Crystal record: Ba2CaF6 (I4/mmm)

Ba2CaF6 was built from Ba2MgF6 (I4/mmm; itself a constructed crystal) by replacing Mg by Ca.

HSE06: hybrid DFT (VASP), gave the structure
r2SCAN: meta-GGA DFT (VASP), relaxed for itself
PET-MAD-S 1.6: machine-learned potential, relaxed for itself
TASK: meta-GGA DFT (VASP), at the HSE06 geometry

Computing times, on virtual CPUs of a shared Intel Xeon server
Method | k-points | One run
HSE06 (VASP) | 3×3×3 | 3.8 min on 6 CPUs
r2SCAN (VASP) | 7×7×7 | 4.2 min on 4 CPUs
TASK (VASP) | 7×7×7 | 6.6 min on 2 CPUs
HSEsol (VASP) | 4×4×4 | 5.1 min on 16 CPUs
HSE06+BSE (VASP) | 5×5×5 | 14 min on 16 CPUs
PET-MAD-S 1.6 | n/a | under 1 s on 1 CPU
One run is the wall time to compute the 9-atom cell from scratch, at fixed geometry with those k-points, plus any analysis of its bands, orbitals and charges, which differs between methods. Semilocal runs correct the energies, forces and stresses of HSE06 (VASP) for a coarse k-mesh, and a single run's time leaves them out. The time of a method with +BSE in its name includes its semilocal bands and screening, but not the run whose gap it borrows.

A machine-learned potential finds that this structure, once disturbed, distorts and gains at least 64 meV per atom. Relaxed with PBEsol (VASP) in place of PBEsol (GPAW), this cell has proportions that differ by 3%, so its geometry is uncertain. TASK is a meta-GGA for band gaps, whose exchange depends strongly on the kinetic energy density, with LDA correlation. The HSE06 k-mesh is coarse, which can put its gap about 0.1 eV off.

data_Ba2CaF6
_symmetry_space_group_name_H-M 'I4/mmm'
_symmetry_Int_Tables_number 139
_cell_length_a 4.391
_cell_length_b 4.391
_cell_length_c 16.166
_cell_angle_alpha 90
_cell_angle_beta 90
_cell_angle_gamma 90
loop_
_atom_site_label
_atom_site_fract_x
_atom_site_fract_y
_atom_site_fract_z
F1 0 0.5 0
F2 0 0.5 0.25
F3 0 0 0.1363
Ca1 0 0 0
Ba1 0 0 0.3363

Ba has 4 F at 2.60 Å; Ca has 6 F at 2.20 Å.

Method | Band gap (eV) | Formation energy (eV/atom) | Volume per atom (Å³) | Harmonic-mean electron mass (m_e)
HSE06 | 8.33 | −3.946 | 17.31 | n/a
r2SCAN | 7.14 | −4.112 | 16.82 | 0.626
PET-MAD-S 1.6 | n/a | −4.129 | 16.88 | n/a
TASK | 9.62 | n/a | n/a | 0.871

In HSE06 the valence edge is mainly F p; the conduction edge is mainly F s and Ba s. Excitons were added by the Bethe-Salpeter equation (HSE06+BSE, in VASP), on PBEsol bands moved rigidly to the gap of HSE06. In tests, such excitons' binding energies lay up to 35% above those of published calculations. The ions are held still. In a polar crystal their screening weakens the real binding, at times severalfold if it is well under 1 eV. The equation's k-mesh and limited bands can put its refractive index 5% off, or 10% near the absorption edge. HSE06's gap is often 1 to 3 eV too narrow in a wide-gap crystal, and about 1 eV in a thin film, which puts the excitons too low by as much, and an index up to 15% too high. In HSE06+BSE, the lowest direct exciton's binding energy is 1.14 eV, the lowest bright exciton's energy is 7.19 eV and the mean refractive index at 589 nm is 1.59. The binding energy counts from the smallest direct gap, and that exciton is bright.

At 0 K, PBEsol in the program GPAW finds a vibration that is very soft or unstable.